Relaxed structures from a DFT study of Ti(cyclo[CCHCHCHCH]) adsorbed on Si-terminated C54-TiSi2(111) precovered with 2.2 Ti(Cp) per nm²

They can include metastable forms and reference structures, such as a clean host or a free molecule. Learned potentials proposed many of the starting structures, and made any amorphous part.

A slab (C25H24Si64Ti37), relaxed in rev-vdW-DF2 with the first 40 atoms held:
150
Lattice="13.9682 0 0 -5.9337 13.0041 0 0 0 25" pbc="T T F"
Si 10.981 0.555 6
Si 1.509 2.181 6
Si 6.006 3.806 6
Si 10.502 5.432 6
Si 1.03 7.057 6
Si 5.526 8.683 6
Si -3.946 10.308 6
Si 0.551 11.934 6
Si 8.08 1.548 6.934
Si -1.392 3.174 6.934
Si 3.104 4.799 6.934
Si 7.601 6.425 6.934
Si -1.871 8.05 6.934
Si 2.625 9.676 6.934
Si 7.122 11.301 6.934
Si -2.35 12.927 6.934
Ti 13.449 0.798 7.256
Ti 3.977 2.423 7.256
Ti 8.473 4.049 7.256
Ti -0.999 5.674 7.256
Ti 3.498 7.3 7.256
Ti 7.994 8.925 7.256
Ti -1.478 10.551 7.256
Ti 3.019 12.176 7.256
Ti 6.051 0.165 8.19
Ti 10.548 1.791 8.19
Ti 1.076 3.416 8.19
Ti 5.572 5.042 8.19
Ti 10.068 6.667 8.19
Ti 0.597 8.293 8.19
Ti 5.093 9.918 8.19
Ti -4.379 11.544 8.19
Si 1.948 1.04 8.512
Si 6.445 2.666 8.512
Si 10.941 4.291 8.512
Si 1.469 5.917 8.512
Si 5.965 7.542 8.512
Si -3.506 9.168 8.512
Si 0.99 10.793 8.512
Si 5.486 12.419 8.512
Si 3.547 3.671 9.442
Si 7.55 10.188 9.438
Si 8.504 0.432 9.452
Si 12.984 2.08 9.459
Si 8.029 5.323 9.46
Si -1.435 6.925 9.46
Si 3.046 8.56 9.469
Si -1.941 11.813 9.464
Si 4.331 1.265 9.736
Si 3.833 6.151 9.729
Si 8.332 7.795 9.74
Si -1.129 9.395 9.726
Si 3.371 11.027 9.732
Si 7.867 12.659 9.718
Si 8.824 2.902 9.771
Si -0.631 4.525 9.761
Si 10.853 0.676 10.48
Si 1.411 2.265 10.522
Si -4.067 10.406 10.519
Si 0.446 12.011 10.536
Si 5.897 3.921 10.608
Si 10.385 5.491 10.566
Si 0.947 7.163 10.552
Si 5.424 8.844 10.619
Ti 5.824 11.315 10.922
Ti 6.78 1.523 10.994
Ti 1.863 4.768 11
Ti 6.288 6.471 11.016
Ti -3.195 7.999 10.997
Ti 1.394 9.662 11.229
Ti -3.602 12.896 11.222
Ti 11.326 3.144 11.258
Ti 13.377 0.917 11.867
Ti 3.932 2.493 11.894
Ti 8.38 4.19 11.928
Ti -1.008 5.785 11.912
Ti 3.512 7.39 11.911
Ti 7.859 9.057 11.932
Ti -1.556 10.627 11.892
Ti 3.002 12.282 11.906
Si -0.775 8.302 12.335
Si 4.761 0.161 12.366
Si -0.22 3.45 12.358
Si 3.903 9.944 12.392
Si 8.12 11.589 12.401
Si 9.029 1.828 12.522
Si 4.204 5.004 12.511
Si 8.716 6.739 12.454
Si 11.058 0.58 12.811
Si 1.644 2.021 12.885
Si 1.208 6.901 12.917
Si -3.885 10.23 12.866
Si 0.706 11.737 12.907
Si 6.114 3.544 13.029
Si 10.667 5.454 12.958
Si 5.663 8.657 13.384
Ti 6.479 6.055 13.664
Ti 6.808 1.204 13.805
Ti 1.73 4.493 13.807
Ti -2.871 8.057 13.806
Ti 5.929 11.347 13.762
C 5.837 7.703 15.001
H 8.036 8.068 15.134
H 3.998 6.468 15.28
H -1.241 10.184 15.296
H -0.263 2.769 15.448
C 5.065 6.576 15.437
C 7.199 7.419 15.366
H -0.273 7.683 15.382
H 11.653 0.921 15.527
C -1.814 9.292 15.539
H 8.089 12.642 15.53
C 0.548 3.472 15.623
H -0.507 5.429 15.631
C -1.304 7.966 15.578
C 7.113 12.178 15.649
C 5.861 12.851 15.62
C 0.417 4.877 15.738
H -1.129 12.886 15.726
C 5.708 0.486 15.778
C 5.761 1.902 15.813
H 2.353 2.147 15.779
H 4.9 2.564 15.774
C 1.924 3.147 15.778
C 4.837 11.881 15.812
H 3.768 12.066 15.822
C 1.112 12.999 15.828
C 7.92 1.115 15.884
H 9.004 1.092 15.933
C 7.127 2.29 15.878
H 7.511 3.305 15.891
C 7.267 6.124 15.927
C -2.373 7.097 15.924
C -3.196 9.244 15.862
C 6.861 10.798 15.863
H 1.403 11.951 15.863
C 2.636 4.356 15.986
C 1.704 5.43 15.972
C 5.941 5.607 15.982
H 7.61 10.018 15.953
H -3.863 10.098 15.95
C 5.452 10.619 15.972
H -2.327 6.022 16.068
H 1.929 6.48 16.137
C -3.539 7.886 16.098
H 3.701 4.439 16.162
H 4.943 9.679 16.155
H 8.164 5.609 16.268
H 5.674 4.644 16.41
H 9.465 7.515 16.423

A slab (C25H24Si64Ti37), relaxed in rev-vdW-DF2 with the first 40 atoms held:
150
Lattice="13.9682 0 0 -5.9337 13.0041 0 0 0 25" pbc="T T F"
Si 10.981 0.555 6
Si 1.509 2.181 6
Si 6.006 3.806 6
Si 10.502 5.432 6
Si 1.03 7.057 6
Si 5.526 8.683 6
Si -3.946 10.308 6
Si 0.551 11.934 6
Si 8.08 1.548 6.934
Si -1.392 3.174 6.934
Si 3.104 4.799 6.934
Si 7.601 6.425 6.934
Si -1.871 8.05 6.934
Si 2.625 9.676 6.934
Si 7.122 11.301 6.934
Si -2.35 12.927 6.934
Ti 13.449 0.798 7.256
Ti 3.977 2.423 7.256
Ti 8.473 4.049 7.256
Ti -0.999 5.674 7.256
Ti 3.498 7.3 7.256
Ti 7.994 8.925 7.256
Ti -1.478 10.551 7.256
Ti 3.019 12.176 7.256
Ti 6.051 0.165 8.19
Ti 10.548 1.791 8.19
Ti 1.076 3.416 8.19
Ti 5.572 5.042 8.19
Ti 10.068 6.667 8.19
Ti 0.597 8.293 8.19
Ti 5.093 9.918 8.19
Ti -4.379 11.544 8.19
Si 1.948 1.04 8.512
Si 6.445 2.666 8.512
Si 10.941 4.291 8.512
Si 1.469 5.917 8.512
Si 5.965 7.542 8.512
Si -3.506 9.168 8.512
Si 0.99 10.793 8.512
Si 5.486 12.419 8.512
Si 3.546 3.672 9.442
Si 7.553 10.188 9.437
Si 8.505 0.432 9.453
Si 12.984 2.083 9.457
Si 8.021 5.321 9.459
Si -1.428 6.921 9.461
Si 3.048 8.557 9.474
Si -1.937 11.813 9.461
Si 4.333 1.268 9.732
Si 3.837 6.148 9.738
Si 8.331 7.793 9.74
Si -1.128 9.392 9.724
Si 3.372 11.025 9.73
Si 7.864 12.66 9.707
Si 8.82 2.903 9.772
Si -0.626 4.525 9.765
Si 10.856 0.678 10.48
Si 1.407 2.265 10.513
Si 10.373 5.488 10.541
Si -4.058 10.414 10.524
Si 0.448 12.011 10.53
Si 5.901 3.925 10.649
Si 0.95 7.158 10.571
Si 5.432 8.848 10.628
Ti 5.824 11.32 10.918
Ti 6.776 1.522 10.994
Ti 1.864 4.761 11.021
Ti 6.297 6.476 11.013
Ti -3.197 7.997 10.984
Ti 11.322 3.144 11.249
Ti 1.399 9.659 11.23
Ti -3.593 12.901 11.214
Ti 13.372 0.914 11.863
Ti 3.933 2.474 11.9
Ti 8.358 4.186 11.936
Ti -1.016 5.781 11.915
Ti 3.52 7.391 11.922
Ti 7.892 9.057 11.926
Ti -1.553 10.617 11.888
Ti 3.005 12.271 11.905
Si 8.17 11.589 12.322
Si 4.773 0.148 12.368
Si -0.239 3.448 12.378
Si -0.775 8.292 12.356
Si 3.937 9.944 12.407
Si 9.022 1.822 12.499
Si 4.214 4.982 12.464
Si 8.689 6.731 12.517
Si 11.051 0.583 12.815
Si 1.634 2.028 12.87
Si 10.642 5.408 12.91
Si 1.206 6.873 12.948
Si -3.862 10.204 12.876
Si 0.706 11.706 12.892
Si 6.111 3.494 13.098
Si 5.741 8.713 13.406
Ti 6.392 6.036 13.672
Ti 6.059 11.397 13.75
Ti 6.835 1.146 13.817
Ti -2.927 7.976 13.767
Ti 1.69 4.461 13.856
H 3.816 6.748 15.021
C 5.808 7.728 15.005
H 12.959 0.91 15.29
C 4.861 6.701 15.306
H 8.018 7.783 15.375
H -0.338 8.181 15.402
H -5.331 11.752 15.421
H -0.79 3.649 15.499
C 7.08 7.252 15.485
C 6.715 12.894 15.503
H 1.229 1.858 15.561
C -1.409 8.109 15.579
H -2.036 10.257 15.627
C 7.559 11.757 15.57
H 2.543 12.302 15.642
C 7.731 0.082 15.749
C 1.327 2.937 15.668
C 0.26 3.877 15.668
H -1.789 5.899 15.69
C -2.164 6.915 15.731
C -2.302 9.206 15.702
H 10.448 0.116 15.809
C 7.971 1.477 15.846
H 8.941 1.969 15.848
H -0.11 11.913 15.753
C 5.382 12.471 15.765
C 0.392 12.877 15.789
C 5.694 1.135 15.899
H 4.62 1.301 15.934
C 6.71 2.132 15.937
C 2.534 3.638 15.936
C 5.533 5.606 15.898
C 10.447 7.275 15.946
C -3.607 8.693 15.931
C 6.752 10.633 15.877
H 3.524 3.192 15.984
C 0.811 5.155 15.952
C 6.912 5.947 16.006
H 7.096 9.62 16.041
C 5.4 11.069 15.987
H 6.562 3.197 16.062
C 2.21 5.002 16.128
H 0.269 6.085 16.068
H 9.634 6.575 16.109
H 9.466 9.291 16.085
H 5.078 4.681 16.238
H 4.547 10.435 16.219
H 7.689 5.31 16.426
H 2.89 5.792 16.417

A slab (C25H24Si64Ti37), relaxed in rev-vdW-DF2 with the first 40 atoms held:
150
Lattice="13.9682 0 0 -5.9337 13.0041 0 0 0 25" pbc="T T F"
Si 10.981 0.555 6
Si 1.509 2.181 6
Si 6.006 3.806 6
Si 10.502 5.432 6
Si 1.03 7.057 6
Si 5.526 8.683 6
Si -3.946 10.308 6
Si 0.551 11.934 6
Si 8.08 1.548 6.934
Si -1.392 3.174 6.934
Si 3.104 4.799 6.934
Si 7.601 6.425 6.934
Si -1.871 8.05 6.934
Si 2.625 9.676 6.934
Si 7.122 11.301 6.934
Si -2.35 12.927 6.934
Ti 13.449 0.798 7.256
Ti 3.977 2.423 7.256
Ti 8.473 4.049 7.256
Ti -0.999 5.674 7.256
Ti 3.498 7.3 7.256
Ti 7.994 8.925 7.256
Ti -1.478 10.551 7.256
Ti 3.019 12.176 7.256
Ti 6.051 0.165 8.19
Ti 10.548 1.791 8.19
Ti 1.076 3.416 8.19
Ti 5.572 5.042 8.19
Ti 10.068 6.667 8.19
Ti 0.597 8.293 8.19
Ti 5.093 9.918 8.19
Ti -4.379 11.544 8.19
Si 1.948 1.04 8.512
Si 6.445 2.666 8.512
Si 10.941 4.291 8.512
Si 1.469 5.917 8.512
Si 5.965 7.542 8.512
Si -3.506 9.168 8.512
Si 0.99 10.793 8.512
Si 5.486 12.419 8.512
Si 3.542 3.684 9.441
Si -1.432 6.935 9.439
Si 7.555 10.185 9.447
Si 8.516 0.426 9.455
Si 12.992 2.064 9.478
Si 8.007 5.323 9.457
Si 3.031 8.582 9.464
Si -1.915 11.82 9.452
Si 4.312 1.282 9.747
Si 8.813 2.899 9.721
Si -0.659 4.52 9.74
Si 3.846 6.156 9.734
Si 8.343 7.779 9.72
Si 7.856 12.662 9.745
Si -1.12 9.405 9.758
Si 3.386 11.032 9.763
Si 10.888 0.671 10.547
Si 5.887 3.908 10.508
Si 0.91 7.171 10.504
Si 5.422 8.773 10.524
Si 1.425 2.277 10.614
Si 10.414 5.508 10.562
Si -4.06 10.394 10.562
Si 0.444 11.989 10.55
Ti 1.809 4.782 10.937
Ti -3.158 8.009 10.938
Ti 6.751 1.493 10.986
Ti 5.878 11.279 11.012
Ti -3.634 12.9 11.037
Ti 6.348 6.406 11.22
Ti 11.345 3.17 11.277
Ti 1.376 9.648 11.252
Ti 13.427 0.889 11.949
Ti 3.9 2.564 11.932
Ti 8.401 4.154 11.877
Ti -1.074 5.786 11.905
Ti 3.415 7.436 11.879
Ti 7.957 9.014 11.901
Ti -1.573 10.7 11.917
Ti 2.988 12.304 11.907
Si 9.137 1.823 12.322
Si 8.862 6.648 12.259
Si -0.199 3.475 12.444
Si 4.087 5.105 12.413
Si 3.78 9.981 12.376
Si 4.658 0.255 12.515
Si -0.895 8.353 12.478
Si 8.179 11.557 12.607
Si 11.107 0.449 12.92
Si 6.078 3.806 12.858
Si 1.092 7.039 12.854
Si 5.659 8.587 12.892
Si 0.689 11.983 12.938
Si -3.873 10.168 12.998
Si 1.628 2.059 13.101
Si 10.592 5.085 13.141
Ti 1.85 4.761 13.745
Ti -3.128 7.811 13.663
Ti 7.018 1.617 13.787
Ti 5.742 11.092 13.831
Ti -3.539 12.692 13.825
C 10.73 5.871 14.86
H -1.025 6.21 14.975
H 9.171 3.315 15.224
H 8.596 6.5 15.223
C -2.023 6.534 15.255
H 9.361 0.635 15.391
C 9.657 6.7 15.358
H -2.253 10.376 15.423
C 8.365 2.629 15.475
H 3.792 6.311 15.531
H -0.96 12.705 15.482
C 8.471 1.218 15.586
H 3.976 3.633 15.579
H 4.429 8.887 15.587
C -2.704 11.343 15.616
H 3.239 11.288 15.607
C 3.058 4.205 15.688
C 2.962 5.621 15.653
C 4.937 9.841 15.705
C 4.305 11.111 15.731
C -2.02 12.575 15.654
C 7.023 2.987 15.765
C 1.742 3.686 15.85
H 6.626 3.998 15.798
C 1.59 5.975 15.782
H 1.196 6.987 15.832
C 2.971 0.593 15.927
H 1.451 2.647 15.943
C 0.839 4.773 15.903
C -2.34 7.732 15.934
H 7.091 9.252 15.892
C 6.336 10.036 15.878
H -4.854 10.834 15.877
C -4.081 11.595 15.855
C 5.312 12.094 15.932
C 7.201 0.702 15.956
H 3.196 1.645 16.039
H -0.234 4.684 16.042
C 10.208 7.836 15.998
C 6.56 11.428 16.019
H 11.11 0.158 16.06
C 6.304 1.799 16.058
C -4.243 12.993 16.053
H 7.505 11.92 16.19
H 1.043 12.663 16.163
H 0.759 0.512 16.259
H -1.627 8.441 16.349
H 5.262 1.749 16.354
H 9.652 8.629 16.493

A slab (C25H24Si64Ti37), relaxed in rev-vdW-DF2 with the first 40 atoms held:
150
Lattice="13.9682 0 0 -5.9337 13.0041 0 0 0 25" pbc="T T F"
Si 10.981 0.555 6
Si 1.509 2.181 6
Si 6.006 3.806 6
Si 10.502 5.432 6
Si 1.03 7.057 6
Si 5.526 8.683 6
Si -3.946 10.308 6
Si 0.551 11.934 6
Si 8.08 1.548 6.934
Si -1.392 3.174 6.934
Si 3.104 4.799 6.934
Si 7.601 6.425 6.934
Si -1.871 8.05 6.934
Si 2.625 9.676 6.934
Si 7.122 11.301 6.934
Si -2.35 12.927 6.934
Ti 13.449 0.798 7.256
Ti 3.977 2.423 7.256
Ti 8.473 4.049 7.256
Ti -0.999 5.674 7.256
Ti 3.498 7.3 7.256
Ti 7.994 8.925 7.256
Ti -1.478 10.551 7.256
Ti 3.019 12.176 7.256
Ti 6.051 0.165 8.19
Ti 10.548 1.791 8.19
Ti 1.076 3.416 8.19
Ti 5.572 5.042 8.19
Ti 10.068 6.667 8.19
Ti 0.597 8.293 8.19
Ti 5.093 9.918 8.19
Ti -4.379 11.544 8.19
Si 1.948 1.04 8.512
Si 6.445 2.666 8.512
Si 10.941 4.291 8.512
Si 1.469 5.917 8.512
Si 5.965 7.542 8.512
Si -3.506 9.168 8.512
Si 0.99 10.793 8.512
Si 5.486 12.419 8.512
Si 13.006 2.064 9.445
Si 8.04 5.309 9.444
Si -1.904 11.812 9.441
Si 8.486 0.452 9.465
Si 3.511 3.708 9.46
Si -1.437 6.939 9.451
Si 3.059 8.56 9.455
Si 7.533 10.197 9.472
Si 4.322 1.283 9.731
Si 8.823 2.903 9.747
Si 3.865 6.159 9.744
Si 8.333 7.784 9.74
Si -1.139 9.41 9.74
Si 3.358 11.03 9.716
Si 7.865 12.653 9.743
Si -0.643 4.528 9.774
Si 10.874 0.636 10.51
Si 1.396 2.281 10.494
Si 0.92 7.119 10.548
Si 5.435 8.788 10.547
Si 0.438 12.049 10.524
Si 5.912 3.898 10.559
Si 10.387 5.52 10.581
Si -4.04 10.403 10.582
Ti 11.289 3.136 10.993
Ti 6.358 6.388 11.002
Ti -3.165 8.03 11.009
Ti 1.297 9.633 10.985
Ti -3.636 12.89 10.955
Ti 1.85 4.771 11.249
Ti 5.877 11.283 11.227
Ti 6.831 1.544 11.277
Ti 13.415 0.94 11.895
Ti 3.913 2.559 11.88
Ti 8.372 4.152 11.908
Ti -1.1 5.825 11.926
Ti 3.483 7.414 11.904
Ti 7.977 9.036 11.938
Ti -1.549 10.687 11.922
Ti 2.936 12.289 11.878
Si 4.358 5.056 12.258
Si 3.694 9.953 12.284
Si 4.576 0.222 12.429
Si 9.22 1.833 12.398
Si 8.272 11.633 12.447
Si -0.784 8.375 12.475
Si -0.467 3.476 12.565
Si 8.694 6.694 12.565
Si 1.574 2.226 12.84
Si 11.107 0.412 12.86
Si 1.181 7.091 12.932
Si 5.654 8.629 12.948
Si 0.626 11.891 12.88
Si 10.586 5.244 13.005
Si 6.094 3.504 13.14
Si -3.84 10.267 13.054
Ti 6.299 6.295 13.732
Ti 11.242 2.842 13.833
Ti -3.068 7.88 13.763
Ti 1.637 9.696 13.783
Ti -3.611 12.966 13.752
C 6.152 4.303 14.856
H 8.342 4.673 15.147
H 3.976 4.842 15.104
H 3.988 11.133 15.15
C 5.019 5.08 15.306
H 3.916 8.458 15.339
C 7.32 4.987 15.352
H -0.515 7.912 15.429
C 3.121 10.543 15.436
H 4.054 1.805 15.509
C 3.087 9.128 15.55
H 10.688 0.281 15.577
C 3.296 1.036 15.641
H -1.962 5.692 15.576
C -1.582 7.872 15.602
C 1.891 1.253 15.711
C 10.919 1.339 15.676
H 13.154 1.373 15.684
H 1.397 2.222 15.699
C -2.353 6.695 15.674
H -2.136 10.017 15.721
H -1.424 12.167 15.733
C 12.217 1.905 15.785
H 8.889 2.282 15.767
C 9.971 2.387 15.799
C -2.447 8.981 15.755
C 1.83 11.04 15.755
H 1.538 12.086 15.785
C -2.401 12.646 15.759
C 10.258 7.071 15.87
C -3.772 8.486 15.924
C 1.778 8.748 15.948
C -3.661 12.004 15.91
C -4.671 12.993 15.87
C 12.077 3.294 16.001
C 10.687 3.596 16.01
C 5.487 6.209 16.012
C 6.909 6.157 16.039
H 9.415 6.399 15.96
H -5.733 12.787 15.966
H -1.068 3.99 16.146
H 9.288 9.069 16.058
C 0.999 9.931 16.067
H -3.846 10.954 16.082
H 10.243 4.557 16.232
H 1.454 7.732 16.16
H -0.039 9.987 16.382
H 7.542 6.898 16.52
H 4.876 6.971 16.489
